Relaxed crystal structures

CoIr2S5 (P63/mmc), relaxed in r2SCAN+rVV10:
{"group": "P6_3/mmc", "cell": {"a": 3.606, "c": 23.086}, "sites": [["Co", "2d", "-1/3", "1/3", 0.25], ["Ir", "4e", 0, 1, 0.6034], ["S", "2c", "1/3", "2/3", 0.25], ["S", "4f", "-1/3", "1/3", 0.1513], ["S", "4f", "1/3", "2/3", 0.0522]]}

CoIr2S5 (C2/c), relaxed in r2SCAN+rVV10:
{"group": "C2/c", "cell": {"a": 14.312, "b": 5.823, "c": 6.058, "beta": 87.12}, "sites": [["Co", "4d", 0.25, 0.25, 0.5], ["Ir", "8f", 0.064, 0.2489, 0.0284], ["S", "8f", 0.0975, 0.3833, 0.3862], ["S", "4e", 0, 0.9491, 0.25], ["S", "8f", 0.21, 0.1327, 0.9101]]}

CoIr2S5 (P-1), relaxed in r2SCAN+rVV10:
{"group": "P-1", "cell": {"a": 7.834, "b": 5.765, "c": 5.778, "alpha": 89.43, "beta": 86.06, "gamma": 67.19}, "sites": [["Ir", "2i", 0.1267, 0.1857, 0.0291], ["Co", "2i", 0.1346, 0.6879, 0.5276], ["Ir", "1f", 0.5, 0, 0.5], ["Ir", "1e", 0.5, 0.5, 0], ["S", "2i", 0.1963, 0.2934, 0.3964], ["S", "2i", 0.1944, 0.5213, 0.8761], ["S", "2i", -0.0008, 0.9477, 0.261], ["S", "2i", 0.4128, 0.9256, 0.8928], ["S", "2i", 0.4107, 0.6612, 0.3966]]}

RhIr2S5 (P-1), relaxed in r2SCAN+rVV10:
{"group": "P-1", "cell": {"a": 7.745, "b": 5.922, "c": 5.948, "alpha": 90.07, "beta": 85.75, "gamma": 67.48}, "sites": [["Ir", "2i", 0.1275, 0.1833, 0.0231], ["Rh", "2i", 0.128, 0.6894, 0.5203], ["Ir", "1f", 0.5, 0, 0.5], ["Ir", "1e", 0.5, 0.5, 0], ["S", "2i", 0.1981, 0.2891, 0.3807], ["S", "2i", 0.1956, 0.5113, 0.8786], ["S", "2i", 0.0005, 0.9525, 0.2493], ["S", "2i", 0.4114, 0.9077, 0.8767], ["S", "2i", 0.4121, 0.6817, 0.3743]]}

CoIr2S5 (I-4), relaxed in r2SCAN+rVV10:
{"group": "I-4", "cell": {"a": 15.485, "c": 9.502}, "sites": [["Co", "8g", 0.4087, 0.1955, -0.0025], ["Co", "8g", 0.9024, 0.4494, 0.6289], ["Ir", "8g", 0.5063, 0.247, 0.6254], ["Ir", "8g", 0.2837, 0.655, 0.6162], ["Ir", "8g", 0.6964, 0.838, 0.5999], ["Ir", "8g", 0.0954, 0.055, 0.618], ["S", "8g", 0.8868, 0.9328, 0.8647], ["S", "8g", 0.298, 0.1539, 0.8585], ["S", "8g", 0.7003, 0.3476, 0.8706], ["S", "8g", 0.0874, 0.5447, 0.8672], ["S", "8g", 0.481, 0.7466, 0.8724], ["S", "8g", 0.3117, 0.1383, 0.3611], ["S", "8g", 0.7019, 0.3645, 0.3759], ["S", "8g", 0.1079, 0.5548, 0.3944], ["S", "8g", 0.5106, 0.7631, 0.3806], ["S", "8g", 0.9101, 0.9494, 0.369]]}

IrS2 (Fd-3m), relaxed in r2SCAN+rVV10:
{"group": "Fd-3m", "origin": 2, "cell": {"a": 9.732}, "sites": [["Ir", "16d", 0.5, 0.5, 0.5], ["S", "32e", 0.2571, 0.2571, 0.2571]]}

CoIr2S5 (C2/m), relaxed in r2SCAN+rVV10:
{"group": "C2/m", "cell": {"a": 26.324, "b": 3.547, "c": 5.653, "beta": 85.75}, "sites": [["Co", "4i", 0.0304, 0, 0.1694], ["Ir", "4i", 0.6075, 0, 0.6431], ["Ir", "4i", 0.1941, 0, 0.1227], ["S", "4i", 0.0531, 0, 0.7862], ["S", "4i", 0.569, 0, 0.2856], ["S", "4i", 0.6441, 0, 0.0102], ["S", "4i", 0.1597, 0, 0.5099], ["S", "4i", 0.2506, 0, 0.7734]]}

CoIr2S5 (P21/m), relaxed in r2SCAN+rVV10:
{"group": "P2_1/m", "cell": {"a": 5.656, "b": 3.562, "c": 25.924, "beta": 92.26}, "sites": [["Co", "2e", 0.0447, 0.25, 0.275], ["Co", "2e", 0.6213, 0.25, 0.2211], ["Ir", "2e", 0.09, 0.25, 0.4429], ["Ir", "2e", 0.4357, 0.25, 0.6452], ["Ir", "2e", 0.6086, 0.25, 0.0572], ["Ir", "2e", 0.8863, 0.25, 0.8552], ["S", "2e", 0.0474, 0.25, 0.6076], ["S", "2e", 0.2388, 0.25, 0.2015], ["S", "2e", 0.2521, 0.25, 0.8181], ["S", "2e", 0.2741, 0.25, 0.9982], ["S", "2e", 0.4592, 0.25, 0.4081], ["S", "2e", 0.5148, 0.25, 0.8926], ["S", "2e", 0.6922, 0.25, 0.3034], ["S", "2e", 0.7747, 0.25, 0.5014], ["S", "2e", 0.8191, 0.25, 0.6834], ["S", "2e", 0.993, 0.25, 0.0915]]}

CoIr2S5 (P21/m), no spin, relaxed in r2SCAN+rVV10:
{"group": "P2_1/m", "cell": {"a": 5.627, "b": 3.495, "c": 25.974, "beta": 92.95}, "sites": [["Co", "2e", 0.0421, 0.25, 0.2741], ["Co", "2e", 0.6518, 0.25, 0.2199], ["Ir", "2e", 0.0867, 0.25, 0.4425], ["Ir", "2e", 0.4405, 0.25, 0.6465], ["Ir", "2e", 0.6183, 0.25, 0.0565], ["Ir", "2e", 0.87, 0.25, 0.8546], ["S", "2e", 0.0544, 0.25, 0.6084], ["S", "2e", 0.2649, 0.25, 0.2047], ["S", "2e", 0.2361, 0.25, 0.8165], ["S", "2e", 0.2716, 0.25, 1.0002], ["S", "2e", 0.4541, 0.25, 0.4073], ["S", "2e", 0.5006, 0.25, 0.8921], ["S", "2e", 0.6898, 0.25, 0.3009], ["S", "2e", 0.7723, 0.25, 0.5008], ["S", "2e", 0.8241, 0.25, 0.6864], ["S", "2e", 1.0035, 0.25, 0.092]]}

CoIr2S5 (C2/c), relaxed in r2SCAN+rVV10:
{"group": "C2/c", "cell": {"a": 17.507, "b": 5.748, "c": 6.25, "beta": 126}, "sites": [["Co", "4c", 0.25, 0.25, 0], ["Ir", "8f", 0.4361, 0.2487, 0.9331], ["S", "8f", 0.2172, 0.6271, 0.8301], ["S", "8f", 0.4051, 0.6129, 0.7313], ["S", "4e", 0.5, 0.0535, 0.75]]}

CoIr2S5 (C2/c), relaxed in r2SCAN+rVV10:
{"group": "C2/c", "cell": {"a": 10.981, "b": 5.952, "c": 8.266, "beta": 108.47}, "sites": [["Co", "4a", 0, 0, 0], ["Ir", "8f", 0.1255, 0.4908, 0.2094], ["S", "4e", 0, 0.8156, 0.25], ["S", "8f", 0.9135, 0.3289, 0.0521], ["S", "8f", 0.1949, 0.8353, 0.6234]]}

CoIr2S5 (Pmn21), relaxed in r2SCAN+rVV10:
{"group": "Pmn2_1", "cell": {"a": 3.565, "b": 5.662, "c": 26.062}, "sites": [["Co", "2a", 0, 0.2145, 0.029], ["Co", "2a", 0, 0.6354, 0.9772], ["Ir", "2a", 0, 0.2842, 0.6085], ["Ir", "2a", 0, 0.2203, 0.1929], ["Ir", "2a", 0, 0.2897, 0.7827], ["Ir", "2a", 0, 0.8753, 0.3978], ["S", "2a", 0, 0.833, 0.0524], ["S", "2a", 0, 0.6596, 0.5686], ["S", "2a", 0, 0.9015, 0.6419], ["S", "2a", 0, 0.5994, 0.1606], ["S", "2a", 0, 0.8464, 0.2348], ["S", "2a", 0, 0.6695, 0.748], ["S", "2a", 0, -0.0193, 0.8461], ["S", "2a", 0, 0.5656, 0.3368], ["S", "2a", 0, 0.2193, 0.4441], ["S", "2a", 0, 0.2793, 0.9461]]}

CoIr2S5 (Pmn21), relaxed in r2SCAN+rVV10:
{"group": "Pmn2_1", "cell": {"a": 3.581, "b": 52.494, "c": 5.69}, "sites": [["Co", "2a", 0, 0.9864, 0.18], ["Co", "2a", 0, 0.9519, 0.6766], ["Co", "2a", 0, 0.0764, 0.6788], ["Co", "2a", 0, 0.1085, 0.1737], ["Ir", "2a", 0, 0.8554, 0.1729], ["Ir", "2a", 0, 0.1887, 0.1896], ["Ir", "2a", 0, 0.7533, 0.5323], ["Ir", "2a", 0, 0.2913, 0.5456], ["Ir", "2a", 0, 0.668, 0.5455], ["Ir", "2a", 0, 0.3767, 0.532], ["Ir", "2a", 0, 0.565, 0.1795], ["Ir", "2a", 0, 0.4797, 0.166], ["S", "2a", 0, 0.992, 0.7963], ["S", "2a", 0, 0.9457, 0.2943], ["S", "2a", 0, 0.069, 0.2982], ["S", "2a", 0, 0.1171, 0.7936], ["S", "2a", 0, 0.8716, 0.7995], ["S", "2a", 0, 0.8353, 0.5507], ["S", "2a", 0, 0.1714, 0.5668], ["S", "2a", 0, 0.2204, 0.8866], ["S", "2a", 0, 0.7851, 0.8336], ["S", "2a", 0, 0.7361, 0.1531], ["S", "2a", 0, 0.2706, 0.1682], ["S", "2a", 0, 0.3067, 0.9246], ["S", "2a", 0, 0.6833, 0.9246], ["S", "2a", 0, 0.6473, 0.1682], ["S", "2a", 0, 0.3595, 0.1526], ["S", "2a", 0, 0.409, 0.8292], ["S", "2a", 0, 0.5973, 0.8823], ["S", "2a", 0, 0.5478, 0.5589], ["S", "2a", 0, 0.4589, 0.5433], ["S", "2a", 0, 0.495, 0.7869]]}

CoIr2S5 (P-1), relaxed in r2SCAN+rVV10:
{"group": "P-1", "cell": {"a": 7.762, "b": 5.763, "c": 6.114, "alpha": 89.82, "beta": 80.94, "gamma": 68.24}, "sites": [["Ir", "1f", 0.5, 0, 0.5], ["Ir", "1e", 0.5, 0.5, 0], ["Ir", "2i", 0.8788, 0.8061, 0.0627], ["Co", "2i", 0.8822, 0.3158, 0.5635], ["S", "2i", 0.4092, 0.412, 0.3738], ["S", "2i", 0.4219, 0.1737, 0.8689], ["S", "2i", 0.8139, 0.1965, 0.9122], ["S", "2i", 0.8154, 0.996, 0.4273], ["S", "2i", -0.0022, 0.552, 0.7407]]}

CoIr2S5 (C2/c), relaxed in HSE06+D3:
{"group": "C2/c", "cell": {"a": 17.484, "b": 5.668, "c": 6.271, "beta": 126.78}, "sites": [["Co", "4c", 0.25, 0.25, 0], ["Ir", "8f", 0.4369, 0.2492, 0.9337], ["S", "8f", 0.2179, 0.629, 0.839], ["S", "8f", 0.4055, 0.6136, 0.7272], ["S", "4e", 0.5, 0.054, 0.75]]}

CoIr2S5 (P21/m), relaxed in r2SCAN+rVV10:
{"group": "P2_1/m", "cell": {"a": 8.498, "b": 3.597, "c": 9.694, "beta": 113.94}, "sites": [["Co", "2e", 0.1207, 0.25, 0.0369], ["Ir", "2e", 0.6271, 0.25, 0.1736], ["Ir", "2e", 0.8952, 0.25, 0.5967], ["S", "2e", 0.3045, 0.25, 0.4681], ["S", "2e", 0.3423, 0.25, 0.9752], ["S", "2e", 0.4475, 0.25, 0.7073], ["S", "2e", 0.8806, 0.25, 0.8339], ["S", "2e", 0.9083, 0.25, 0.3583]]}

ZnIr2S5 (P21/m), relaxed in r2SCAN+rVV10:
{"group": "P2_1/m", "cell": {"a": 9.029, "b": 3.608, "c": 9.952, "beta": 116.65}, "sites": [["Zn", "2e", 0.1584, 0.25, 0.0653], ["Ir", "2e", 0.6329, 0.25, 0.1723], ["Ir", "2e", 0.9023, 0.25, 0.5918], ["S", "2e", 0.288, 0.25, 0.4721], ["S", "2e", 0.353, 0.25, 0.9789], ["S", "2e", 0.4334, 0.25, 0.7116], ["S", "2e", 0.9081, 0.25, 0.8337], ["S", "2e", 0.9091, 0.25, 0.3594]]}

ZnIr2S5 (C2/m), relaxed in r2SCAN+rVV10:
{"group": "C2/m", "cell": {"a": 26.884, "b": 3.616, "c": 5.739, "beta": 81.51}, "sites": [["Zn", "4i", 0.0315, 0, 0.2157], ["Ir", "4i", 0.6072, 0, 0.6588], ["Ir", "4i", 0.1923, 0, 0.1132], ["S", "4i", 0.0534, 0, 0.8052], ["S", "4i", 0.5748, 0, 0.3137], ["S", "4i", 0.6465, 0, 0.0036], ["S", "4i", 0.1602, 0, 0.516], ["S", "4i", 0.2565, 0, 0.7749]]}

CoIr2S5 (P21/m), relaxed in HSE06+D3:
{"group": "P2_1/m", "cell": {"a": 8.749, "b": 3.565, "c": 9.819, "beta": 116.15}, "sites": [["Co", "2e", 0.1431, 0.25, 0.048], ["Ir", "2e", 0.6292, 0.25, 0.1732], ["Ir", "2e", 0.8987, 0.25, 0.5923], ["S", "2e", 0.2972, 0.25, 0.4725], ["S", "2e", 0.3498, 0.25, 0.9747], ["S", "2e", 0.4418, 0.25, 0.71], ["S", "2e", 0.8964, 0.25, 0.8307], ["S", "2e", 0.9092, 0.25, 0.3603]]}
